Relaxed point defects in ZrMoO5 (C2/c)

Each is one defect in a periodic cell, named by the atoms that it adds and removes. Nearby atoms may have rearranged, and its site needn't be the most stable one. Unless it was free, the lattice is the bulk crystal's, which may come from another functional.

One interstitial Co atom (CoMo10O50Zr10, charge +1, atomic moments summing to 2 μB), loosely relaxed in r2SCAN:
71
Lattice="7.8217 4.0942 -6.9382 -3.693 8.1884 6.8835 4.5645 -8.1884 6.7739" pbc="T T T"
O 6.876 3.715 -5.256
O 6.179 6.261 -4.014
Zr 5.904 4.191 -3.56
O 5.606 2.058 -3.127
O 7.784 4.129 -2.514
Mo 5.058 0.978 -1.868
O 4.987 4.488 -1.817
Mo 5.018 9.112 -1.72
O 9.502 0.692 -1.629
O 6.471 0.102 -1.211
O 4.366 1.984 -0.604
O 8.669 -2.022 -0.492
O 4.51 10.198 -0.434
Zr 8.255 0.014 -0.117
Zr 4.127 4.094 -0.052
Zr 0.053 0.055 0.029
O 8.229 2.169 0.419
O 3.889 6.204 0.498
O 6.054 4.032 0.896
O 1.929 0.114 1.032
O 1.785 8.088 1.105
Mo 3.237 -0.921 1.615
O 7.491 -0.299 1.655
Mo 7.385 3.161 1.656
O 3.27 3.702 1.713
Mo 3.197 7.211 1.761
O 8.599 -4.08 2.154
O 4.623 0.025 2.164
O 0.472 4.06 2.409
O 4.427 8.273 2.467
O 2.643 -1.913 2.948
O 6.754 2.092 2.92
O 2.65 6.131 3.021
Zr 6.41 0.001 3.336
Zr 2.255 -4.001 3.412
Zr 2.352 3.999 3.456
O 6.067 -2.091 3.752
O 6.022 6.197 3.771
O 2.075 1.929 3.909
O 4.235 -4.23 4.317
O 0.136 8.105 4.309
O 8.197 -0.024 4.507
O 4.222 4.082 4.516
Mo 5.435 -3.16 5.015
O 5.328 0.301 5.014
Mo 1.324 0.89 5.13
Mo 5.532 5.111 5.073
O 1.382 4.476 5.152
O 6.879 4.143 5.631
O 6.764 -4.034 5.774
O 2.527 -0.254 5.776
O -1.494 3.984 5.8
O 4.59 -2.168 6.252
O 0.75 1.949 6.432
Co 2.497 -2.047 6.803
Zr 4.564 -0.014 6.787
Zr 0.381 4.042 6.805
O 4.249 -6.042 7.175
O 4.152 2.023 7.162
O 0.054 6.182 7.212
O 2.472 -3.838 7.831
O 2.248 4.047 7.921
O 3.317 -0.689 8.298
Mo 3.674 -4.983 8.478
Mo 3.596 3.079 8.479
O -0.544 3.842 8.59
O 0.762 0.139 9.29
O 3.106 1.994 9.782
Zr 2.742 -0.09 10.196
O 2.354 -2.179 10.658
O 1.849 0.255 11.9

One interstitial Co atom (CoMo10O50Zr10, charge +2, atomic moments summing to 2.9 μB), loosely relaxed in r2SCAN:
71
Lattice="7.8217 4.0942 -6.9382 -3.693 8.1884 6.8835 4.5645 -8.1884 6.7739" pbc="T T T"
O 7.034 3.699 -5.1
O 6.121 6.315 -4.021
Zr 5.962 4.238 -3.51
O 5.609 2.101 -3.116
O 9.165 0.645 -1.932
Mo 5.023 0.996 -1.889
Mo 5.029 9.094 -1.784
O 5.266 4.478 -1.663
O 6.398 0.152 -1.154
O 4.255 1.983 -0.66
O 4.372 10.144 -0.53
O 8.533 -1.831 -0.412
Zr 8.353 0.364 -0.232
Zr 4.129 4.068 -0.119
Zr 4.09 12.236 0.004
O 8.321 2.435 0.153
O 3.778 6.139 0.438
O 1.99 -0.145 0.817
O 10.209 0.169 0.823
O 5.958 3.696 1.013
O 1.772 8.118 1.145
Mo 3.295 -1.11 1.499
O 7.243 0.797 1.583
O 3.269 3.621 1.649
Mo 3.143 7.144 1.739
Mo 7.236 2.794 1.776
O 4.635 -0.133 2.131
O 8.596 -3.976 2.307
O 0.434 4.087 2.376
O 4.444 8.133 2.382
O 2.653 -2.103 2.795
O 2.565 6.068 3.006
Zr 2.385 3.897 3.302
Zr 6.405 8.154 3.322
Zr 6.302 0.208 3.412
O 6.523 2.296 3.363
O 2.434 1.807 3.519
O 6.117 -1.961 3.757
O 6.057 6.138 3.951
O 4.201 -4.044 4.319
O 8.266 -0.03 4.269
O 0.098 0.479 4.35
O 0.088 8.107 4.294
O 4.003 4.241 4.665
Mo 5.494 -3.044 4.997
Mo 1.483 1.323 4.971
O 1.188 3.295 5.022
O 5.346 0.52 5.058
Mo 5.386 5.18 5.265
O 6.823 -4.026 5.615
O 2.688 0.14 5.655
O -1.496 4 5.814
O 6.654 4.173 5.958
O 4.855 -2.037 6.303
Zr 4.562 0.046 6.785
O 0.923 1.694 6.842
Zr 0.349 3.745 6.943
O 4.247 -6.097 7.235
O 0.195 5.928 7.169
O 4.314 2.127 7.312
Co 1.481 -0.063 7.373
O 2.274 4.078 7.872
O 3.154 -0.254 8.275
Mo 3.634 -4.982 8.448
O -0.678 3.411 8.519
Mo 3.627 3.16 8.56
O 0.697 -0.186 9.338
O 3.047 2.094 9.838
Zr 2.655 0.003 10.335
O 2.458 -2.116 10.702
O 1.676 0.428 11.922

One interstitial Co atom (CoMo10O50Zr10, charge +4, atomic moments summing to 0.9 μB), loosely relaxed in r2SCAN:
71
Lattice="7.8217 4.0942 -6.9382 -3.693 8.1884 6.8835 4.5645 -8.1884 6.7739" pbc="T T T"
O 7.009 3.677 -5.074
O 6.103 6.315 -4.025
Zr 5.897 4.246 -3.523
O 5.573 2.111 -3.115
O 9.203 0.71 -1.923
Mo 5.035 1.005 -1.873
Mo 4.988 9.083 -1.803
O 5.281 4.478 -1.646
O 6.455 0.226 -1.15
O 4.253 1.987 -0.649
O 4.335 10.12 -0.544
O 8.529 -1.768 -0.382
Zr 8.427 0.368 -0.243
Zr 4.106 4.064 -0.144
Zr 4.051 12.209 0.042
O 8.581 2.526 0.322
O 3.786 6.139 0.448
O 1.977 -0.168 0.8
O 10.254 0.175 0.824
O 5.998 3.649 0.988
O 1.762 8.109 1.114
Mo 3.294 -1.12 1.468
O 7.203 0.921 1.524
O 3.347 3.629 1.696
Mo 3.142 7.142 1.737
Mo 7.24 2.829 1.852
O 4.646 -0.133 2.067
O 8.548 -3.984 2.29
O 0.475 4.032 2.409
O 4.437 8.128 2.392
O 2.666 -2.099 2.777
O 2.561 6.054 2.995
Zr 2.421 3.92 3.297
Zr 6.394 8.158 3.32
Zr 6.285 0.191 3.364
O 6.623 2.376 3.442
O 2.531 1.727 3.553
O 6.112 -1.926 3.723
O 6.034 6.151 3.973
O 8.218 -0.028 4.23
O 4.21 -4.033 4.285
O 0.084 0.518 4.325
O 0.094 8.096 4.325
O 3.972 4.267 4.72
Mo 1.488 1.322 4.907
Mo 5.493 -3.029 4.961
O 5.241 0.522 4.96
O 1.16 3.195 5.043
Mo 5.361 5.215 5.3
O 6.821 -4.006 5.596
O 2.56 0.065 5.821
O -1.523 3.996 5.792
O 6.613 4.198 5.994
O 4.85 -2.022 6.263
Zr 4.619 0.055 6.724
O 0.988 1.58 6.906
Zr 0.286 3.776 6.954
O 0.178 5.894 7.14
O 4.259 -6.124 7.254
O 4.292 2.083 7.296
Co 1.584 -0.011 7.436
O 2.234 4.014 7.849
O 3.106 -0.352 8.242
Mo 3.655 -5 8.459
Mo 3.602 3.129 8.542
O -0.687 3.376 8.521
O 0.766 -0.03 9.165
O 3.04 2.05 9.817
Zr 2.674 0.006 10.42
O 2.392 -2.109 10.683
O 1.601 0.38 11.907
